Relaxed surfaces of Al12Ti (Im-3)

Miller indices refer to the conventional cell with roughly a = 7.6 Å. A slab's termination, or an adsorbate's site, needn't be the most stable one. Unless it was free, the lattice is the bulk crystal's, which may come from another functional.

A (310) slab (36 Al and 3 Ti atoms), relaxed in RPBE:
39
Lattice="7.6934 0 0 -3.8467 12.1643 0 0 0 20.767" pbc="T T F"
Al -1.472 8.409 7.641
Al 1.468 8.415 7.644
Al 0.003 0.42 7.745
Al 3.845 4.235 7.853
Ti 3.847 9.829 7.889
Al 2.488 1.706 7.998
Al 5.214 1.71 7.991
Al -1.483 5.591 8.166
Al 1.481 5.6 8.17
Al -1.482 11.135 8.332
Al 1.484 11.14 8.334
Al 0.001 3.036 8.374
Al 3.845 7.141 8.373
Al 0 7.553 9.783
Al 2.411 3.509 10.062
Al 5.281 3.507 10.06
Al -2.428 9.001 10.177
Al 2.435 8.995 10.181
Al 3.845 11.433 10.206
Ti 0 4.866 10.384
Al 2.428 0.731 10.59
Al 5.258 0.737 10.586
Al 0.002 10.463 10.561
Al 2.412 6.224 10.707
Al 5.282 6.222 10.705
Al 0 2.178 10.984
Al 3.849 2.591 12.394
Al -0.001 6.695 12.393
Al -2.365 10.76 12.435
Al 2.362 10.756 12.433
Al 1.483 4.14 12.601
Al 6.212 4.131 12.597
Al -2.488 8.025 12.769
Al 2.48 8.021 12.776
Al 3.848 5.496 12.914
Ti 0 12.067 12.878
Al -0.003 9.311 13.022
Al 1.472 1.322 13.127
Al 6.225 1.316 13.123

A (310) slab with N added as an adsorbate (36 Al, 1 N and 3 Ti atoms), relaxed in RPBE with the first 20 atoms held:
40
Lattice="7.6934 0 0 -3.8467 12.1643 0 0 0 20.767" pbc="T T F"
Al -1.472 8.409 6.391
Al 1.468 8.415 6.394
Al 0.003 0.42 6.495
Al 3.845 4.235 6.603
Ti 3.847 9.829 6.639
Al 2.488 1.706 6.748
Al 5.214 1.71 6.741
Al -1.483 5.591 6.916
Al 1.481 5.6 6.92
Al 0.001 3.036 7.124
Al 3.845 7.141 7.123
Al -1.482 11.135 7.082
Al 1.484 11.14 7.084
Al 0 7.553 8.533
Al 2.411 3.509 8.812
Al 5.281 3.507 8.81
Al -2.428 9.001 8.927
Al 2.435 8.995 8.931
Al 3.845 11.433 8.956
Ti 0 4.866 9.134
Al 2.432 0.73 9.355
Al 5.251 0.732 9.356
Al -0.013 10.415 9.395
Al 2.418 6.238 9.463
Al 5.288 6.226 9.454
Al 0.002 2.183 9.726
Al 3.845 2.609 11.167
Al 0.149 6.672 11.249
Al -2.354 10.796 11.173
Al 2.347 10.769 11.208
Al 1.467 4.114 11.342
Al 6.207 4.141 11.337
Al 2.555 8.064 11.536
Al 3.825 5.468 11.637
Al -2.504 8.016 11.576
Ti -0.013 12.098 11.663
Al 1.444 1.338 11.897
Al 6.239 1.337 11.885
Al 0.068 9.408 12.109
N -0.833 7.816 12.321

A (310) slab with N added as an adsorbate (36 Al, 1 N and 3 Ti atoms), relaxed in RPBE with the first 20 atoms held:
40
Lattice="7.6934 0 0 -3.8467 12.1643 0 0 0 20.767" pbc="T T F"
Al -1.472 8.409 6.391
Al 1.468 8.415 6.394
Al 0.003 0.42 6.495
Al 3.845 4.235 6.603
Ti 3.847 9.829 6.639
Al 2.488 1.706 6.748
Al 5.214 1.71 6.741
Al -1.483 5.591 6.916
Al 1.481 5.6 6.92
Al 0.001 3.036 7.124
Al 3.845 7.141 7.123
Al -1.482 11.135 7.082
Al 1.484 11.14 7.084
Al 0 7.553 8.533
Al 2.411 3.509 8.812
Al 5.281 3.507 8.81
Al -2.428 9.001 8.927
Al 2.435 8.995 8.931
Al 3.845 11.433 8.956
Ti 0 4.866 9.134
Al 2.427 0.714 9.325
Al 5.248 0.719 9.336
Al -0.007 10.451 9.334
Al 2.428 6.234 9.436
Al 5.265 6.229 9.428
Al -0.002 2.154 9.687
Al 3.841 2.582 11.17
Al 0.023 6.829 11.161
Al -2.378 10.759 11.209
Al 2.372 10.769 11.216
Al 1.566 4.082 11.396
Al 6.123 4.079 11.399
Al -2.482 8.047 11.491
Al 2.498 8.065 11.516
N -0.003 5.038 11.596
Al 3.842 5.532 11.634
Ti -0.014 12.078 11.619
Al 1.45 1.308 11.85
Al 6.222 1.32 11.849
Al -0.007 9.384 11.854

A (310) slab with N added as an adsorbate (36 Al, 1 N and 3 Ti atoms), relaxed in RPBE with the first 20 atoms held:
40
Lattice="7.6934 0 0 -3.8467 12.1643 0 0 0 20.767" pbc="T T F"
Al -1.472 8.409 6.391
Al 1.468 8.415 6.394
Al 0.003 0.42 6.495
Al 3.845 4.235 6.603
Ti 3.847 9.829 6.639
Al 2.488 1.706 6.748
Al 5.214 1.71 6.741
Al -1.483 5.591 6.916
Al 1.481 5.6 6.92
Al 0.001 3.036 7.124
Al 3.845 7.141 7.123
Al -1.482 11.135 7.082
Al 1.484 11.14 7.084
Al 0 7.553 8.533
Al 2.411 3.509 8.812
Al 5.281 3.507 8.81
Al -2.428 9.001 8.927
Al 2.435 8.995 8.931
Al 3.845 11.433 8.956
Ti 0 4.866 9.134
Al 5.242 0.742 9.334
Al 2.376 0.776 9.305
Al -0.053 10.51 9.292
Al 2.428 6.229 9.471
Al 5.292 6.217 9.491
Al -0.042 2.159 9.723
Al 3.834 2.623 11.083
Al 0.057 6.655 11.142
Al 2.313 10.805 11.217
Al 1.489 4.142 11.399
Al 6.2 4.162 11.365
Al -2.606 10.665 11.393
Al 2.544 8.072 11.513
Al -2.416 8.004 11.554
Al 0.037 9.258 11.648
Al 3.849 5.545 11.72
Ti -0.16 12.079 11.656
Al 6.119 1.375 11.912
Al 1.273 1.503 11.999
N -1.851 12.018 12.483
